Relaxed crystal structures

NaGe30MoTe8Se24 (R3m), relaxed in r2SCAN+rVV10:
{"group": "R3m", "cell": {"a": 15.971, "c": 21.104}, "sites": [["Mo", "3a", 0, 0, 0.0144], ["Na", "3a", 0, 0, 0.5061], ["Ge", "9b", 0.4983, 0.5017, 0.0016], ["Ge", "9b", 0.4986, 0.5014, 0.4963], ["Ge", "9b", 0.0799, 0.9201, 0.1669], ["Ge", "9b", 0.0782, 0.9218, 0.6644], ["Ge", "9b", 0.5818, 0.4182, 0.1697], ["Ge", "9b", 0.5803, 0.4197, 0.6686], ["Ge", "18c", 0.578, 0.9227, 0.1661], ["Ge", "18c", 0.5815, 0.9228, 0.6685], ["Te", "3a", 0, 0, 0.2648], ["Te", "3a", 0, 0, 0.7651], ["Te", "9b", 0.5004, 0.4996, 0.2659], ["Te", "9b", 0.5001, 0.4999, 0.7658], ["Se", "9b", 0.0904, 0.9096, 0.4336], ["Se", "9b", 0.0801, 0.9199, 0.9439], ["Se", "9b", 0.5898, 0.4102, 0.4307], ["Se", "9b", 0.5846, 0.4154, 0.9347], ["Se", "18c", 0.5786, 0.9139, 0.4374], ["Se", "18c", 0.583, 0.9144, 0.9381]]}

Ge31MoTe8Se24 (Cm), relaxed in r2SCAN+rVV10:
{"group": "Cm", "cell": {"a": 16.868, "b": 15.916, "c": 11.579, "beta": 94.57}, "sites": [["Ge", "2a", 0, 0, 0], ["Ge", "2a", 0.0004, 0, 0.4995], ["Ge", "2a", 0.246, 0, 0.9929], ["Ge", "2a", 0.2514, 0, 0.4922], ["Ge", "2a", 0.499, 0, 0.0057], ["Ge", "2a", 0.7431, 0, 0.4934], ["Ge", "2a", 0.7462, 0, 0.9927], ["Ge", "4b", 0.1179, 0.3808, 0.2426], ["Ge", "4b", 0.1195, 0.1194, 0.7397], ["Ge", "4b", 0.1202, 0.1195, 0.2406], ["Ge", "4b", 0.1204, 0.3794, 0.7391], ["Ge", "4b", 0.2484, 0.2542, 0.4987], ["Ge", "4b", 0.2492, 0.2509, 0.9996], ["Ge", "4b", 0.3689, 0.1315, 0.2384], ["Ge", "4b", 0.3691, 0.37, 0.7397], ["Ge", "4b", 0.3697, 0.3702, 0.2397], ["Ge", "4b", 0.3708, 0.1305, 0.7389], ["Ge", "4b", 0.4962, 0.2502, 0.9941], ["Ge", "4b", 0.4976, 0.2514, 0.4935], ["Mo", "2a", 0.4843, 0, 0.5092], ["Te", "2a", 0.4803, 0, 0.2658], ["Te", "2a", 0.4832, 0, 0.7541], ["Te", "2a", 0.9824, 0, 0.2568], ["Te", "2a", 0.9816, 0, 0.7566], ["Te", "4b", 0.2324, 0.2493, 0.7563], ["Te", "4b", 0.2315, 0.251, 0.258], ["Se", "2a", 0.2251, 0, 0.7631], ["Se", "2a", 0.2269, 0, 0.2627], ["Se", "2a", 0.7238, 0, 0.2638], ["Se", "2a", 0.7258, 0, 0.7624], ["Se", "4b", 0.096, 0.3779, 0.5142], ["Se", "4b", 0.0995, 0.3761, 0.0159], ["Se", "4b", 0.1011, 0.1247, 0.0142], ["Se", "4b", 0.1017, 0.1241, 0.5135], ["Se", "4b", 0.3487, 0.3755, 0.5133], ["Se", "4b", 0.3505, 0.126, 0.0127], ["Se", "4b", 0.3507, 0.3749, 0.0133], ["Se", "4b", 0.3624, 0.1164, 0.5122], ["Se", "4b", 0.4752, 0.2499, 0.7623], ["Se", "4b", 0.4754, 0.2507, 0.2618]]}

Ge31NbTe8Se24 (R3m), relaxed in r2SCAN+rVV10:
{"group": "R3m", "cell": {"a": 15.902, "c": 21.331}, "sites": [["Nb", "3a", 0, 0, 0.0107], ["Ge", "3a", 0, 0, 0.5], ["Ge", "9b", 0.4999, 0.5001, -0.0007], ["Ge", "9b", 0.4994, 0.5006, 0.497], ["Ge", "9b", 0.0798, 0.9202, 0.1675], ["Ge", "9b", 0.0801, 0.9199, 0.6665], ["Ge", "9b", 0.5811, 0.4189, 0.1687], ["Ge", "9b", 0.58, 0.42, 0.6673], ["Ge", "18c", 0.5802, 0.9206, 0.1676], ["Ge", "18c", 0.5797, 0.9216, 0.6665], ["Te", "3a", 0, 0, 0.2651], ["Te", "3a", 0, 0, 0.7648], ["Te", "9b", 0.5002, 0.4998, 0.265], ["Te", "9b", 0.4998, 0.5002, 0.7652], ["Se", "9b", 0.0839, 0.9161, 0.4383], ["Se", "9b", 0.0831, 0.9169, 0.9404], ["Se", "9b", 0.5892, 0.4108, 0.4338], ["Se", "9b", 0.5834, 0.4166, 0.9372], ["Se", "18c", 0.5821, 0.9151, 0.4381], ["Se", "18c", 0.5828, 0.9157, 0.9374]]}

Ge4TeSe3 (R3m), relaxed in r2SCANh:
{"group": "R3m", "cell": {"a": 7.538, "c": 12.968}, "sites": [["Ge", "3a", 0, 0, 0], ["Ge", "9b", 0.1747, 0.8253, 0.3199], ["Te", "3a", 0, 0, 0.5048], ["Se", "9b", 0.1674, 0.8326, 0.8933]]}

Ge31MoAsTe7Se24 (Cm), relaxed in r2SCAN+rVV10:
{"group": "Cm", "cell": {"a": 16.794, "b": 15.858, "c": 11.505, "beta": 93.95}, "sites": [["Ge", "2a", 0, 0, 0], ["Ge", "2a", 0.0007, 0, 0.4983], ["Ge", "2a", 0.2474, 0, 0.9914], ["Ge", "2a", 0.2482, 0, 0.489], ["Ge", "2a", 0.4978, 0, 1.0265], ["Ge", "2a", 0.7434, 0, 0.492], ["Ge", "2a", 0.7459, 0, 0.9948], ["Ge", "4b", 0.1141, 0.3833, 0.2472], ["Ge", "4b", 0.1192, 0.1197, 0.7396], ["Ge", "4b", 0.1197, 0.1204, 0.2404], ["Ge", "4b", 0.1187, 0.3805, 0.7414], ["Ge", "4b", 0.255, 0.2487, 0.4952], ["Ge", "4b", 0.2499, 0.2495, 1.0005], ["Ge", "4b", 0.3769, 0.1202, 0.2396], ["Ge", "4b", 0.3689, 0.3693, 0.7399], ["Ge", "4b", 0.3693, 0.368, 0.2398], ["Ge", "4b", 0.3707, 0.1301, 0.7425], ["Ge", "4b", 0.4967, 0.2497, 0.9963], ["Ge", "4b", 0.4974, 0.2513, 0.4916], ["Mo", "2a", 0.484, 0, 0.4995], ["As", "2a", 0.4815, 0, 0.266], ["Te", "2a", 0.4823, 0, 0.7504], ["Te", "2a", 0.9813, 0, 0.2559], ["Te", "2a", 0.9812, 0, 0.7558], ["Te", "4b", 0.2315, 0.2499, 0.7547], ["Te", "4b", 0.2311, 0.251, 0.2564], ["Se", "2a", 0.2249, 0, 0.7607], ["Se", "2a", 0.2266, 0, 0.2605], ["Se", "2a", 0.7242, 0, 0.265], ["Se", "2a", 0.7249, 0, 0.7638], ["Se", "4b", 0.0935, 0.3813, 0.5129], ["Se", "4b", 0.0994, 0.3762, 0.0185], ["Se", "4b", 0.1014, 0.1252, 0.0123], ["Se", "4b", 0.1027, 0.1249, 0.511], ["Se", "4b", 0.3512, 0.3745, 0.5107], ["Se", "4b", 0.3523, 0.1244, 0.0088], ["Se", "4b", 0.3509, 0.3746, 0.0119], ["Se", "4b", 0.3611, 0.1164, 0.5094], ["Se", "4b", 0.475, 0.2495, 0.7621], ["Se", "4b", 0.4768, 0.2487, 0.2608]]}

KGe30MoTe8Se24 (Cm), relaxed in r2SCAN+rVV10:
{"group": "Cm", "cell": {"a": 16.901, "b": 16.041, "c": 11.647, "beta": 94.73}, "sites": [["Ge", "2a", 0.0043, 0, 0.0034], ["Ge", "2a", 0.0007, 0, 0.5012], ["K", "2a", 0.2433, 0, 0.0045], ["Mo", "2a", 0.2318, 0, 0.5063], ["Ge", "2a", 0.5, 0, 0], ["Ge", "2a", 0.4959, 0, 0.4983], ["Ge", "2a", 0.749, 0, 0.4925], ["Ge", "2a", 0.7468, 0, 0.9929], ["Ge", "4b", 0.1205, 0.3809, 0.2386], ["Ge", "4b", 0.1224, 0.1184, 0.7371], ["Ge", "4b", 0.1196, 0.1196, 0.2378], ["Ge", "4b", 0.1189, 0.3808, 0.7403], ["Ge", "4b", 0.2497, 0.2512, 0.5012], ["Ge", "4b", 0.2556, 0.2532, 0.0031], ["Ge", "4b", 0.3733, 0.1347, 0.2379], ["Ge", "4b", 0.3707, 0.3696, 0.7403], ["Ge", "4b", 0.3702, 0.3712, 0.2411], ["Ge", "4b", 0.3688, 0.1309, 0.7405], ["Ge", "4b", 0.4931, 0.2458, 0.9925], ["Ge", "4b", 0.5014, 0.2486, 0.4892], ["Te", "2a", 0.4823, 0, 0.2571], ["Te", "2a", 0.4814, 0, 0.757], ["Te", "2a", 0.9832, 0, 0.2601], ["Te", "2a", 0.9838, 0, 0.7592], ["Te", "4b", 0.2326, 0.2509, 0.7587], ["Te", "4b", 0.2328, 0.2503, 0.259], ["Se", "2a", 0.2267, 0, 0.7306], ["Se", "2a", 0.2232, 0, 0.2795], ["Se", "2a", 0.7278, 0, 0.2638], ["Se", "2a", 0.7244, 0, 0.7628], ["Se", "4b", 0.0996, 0.3763, 0.5134], ["Se", "4b", 0.1005, 0.377, 0.0144], ["Se", "4b", 0.1027, 0.1228, 0.0184], ["Se", "4b", 0.1095, 0.1168, 0.5132], ["Se", "4b", 0.3522, 0.3744, 0.5152], ["Se", "4b", 0.3649, 0.1425, 0.0188], ["Se", "4b", 0.3528, 0.3785, 0.0165], ["Se", "4b", 0.3422, 0.12, 0.5173], ["Se", "4b", 0.4745, 0.2492, 0.7619], ["Se", "4b", 0.48, 0.2522, 0.2672]]}

Ge31TcTe8Se24 (R3m), relaxed in r2SCAN+rVV10:
{"group": "R3m", "cell": {"a": 15.943, "c": 21.181}, "sites": [["Tc", "3a", 0, 0, 0.0091], ["Ge", "3a", 0, 0, 0.5], ["Ge", "9b", 0.4999, 0.5001, -0.0005], ["Ge", "9b", 0.498, 0.502, 0.5004], ["Ge", "9b", 0.0788, 0.9212, 0.1633], ["Ge", "9b", 0.0798, 0.9202, 0.6673], ["Ge", "9b", 0.5804, 0.4196, 0.1687], ["Ge", "9b", 0.5804, 0.4196, 0.6665], ["Ge", "18c", 0.58, 0.9206, 0.1676], ["Ge", "18c", 0.5801, 0.9224, 0.666], ["Te", "3a", 0, 0, 0.2637], ["Te", "3a", 0, 0, 0.766], ["Te", "9b", 0.4999, 0.5001, 0.2656], ["Te", "9b", 0.5003, 0.4997, 0.7649], ["Se", "9b", 0.0838, 0.9162, 0.4378], ["Se", "9b", 0.0848, 0.9152, 0.9375], ["Se", "9b", 0.5874, 0.4126, 0.4303], ["Se", "9b", 0.5836, 0.4164, 0.9374], ["Se", "18c", 0.5822, 0.9153, 0.4385], ["Se", "18c", 0.5819, 0.9157, 0.9368]]}

Ge31ReTe8Se24 (R3m), relaxed in r2SCAN+rVV10:
{"group": "R3m", "cell": {"a": 15.832, "c": 21.416}, "sites": [["Re", "3a", 0, 0, 0.0096], ["Ge", "3a", 0, 0, 0.4999], ["Ge", "9b", 0.4994, 0.5006, -0.0014], ["Ge", "9b", 0.5022, 0.4978, 0.493], ["Ge", "9b", 0.0794, 0.9206, 0.1655], ["Ge", "9b", 0.0803, 0.9197, 0.6661], ["Ge", "9b", 0.5819, 0.4181, 0.1694], ["Ge", "9b", 0.5801, 0.4199, 0.6668], ["Ge", "18c", 0.5809, 0.9207, 0.1676], ["Ge", "18c", 0.5801, 0.9207, 0.667], ["Te", "3a", 0, 0, 0.2647], ["Te", "3a", 0, 0, 0.7648], ["Te", "9b", 0.5004, 0.4996, 0.2652], ["Te", "9b", 0.4998, 0.5002, 0.7651], ["Se", "9b", 0.0842, 0.9158, 0.4385], ["Se", "9b", 0.0775, 0.9225, 0.9467], ["Se", "9b", 0.593, 0.407, 0.4282], ["Se", "9b", 0.5832, 0.4168, 0.9369], ["Se", "18c", 0.5814, 0.9154, 0.4382], ["Se", "18c", 0.5842, 0.9156, 0.937]]}
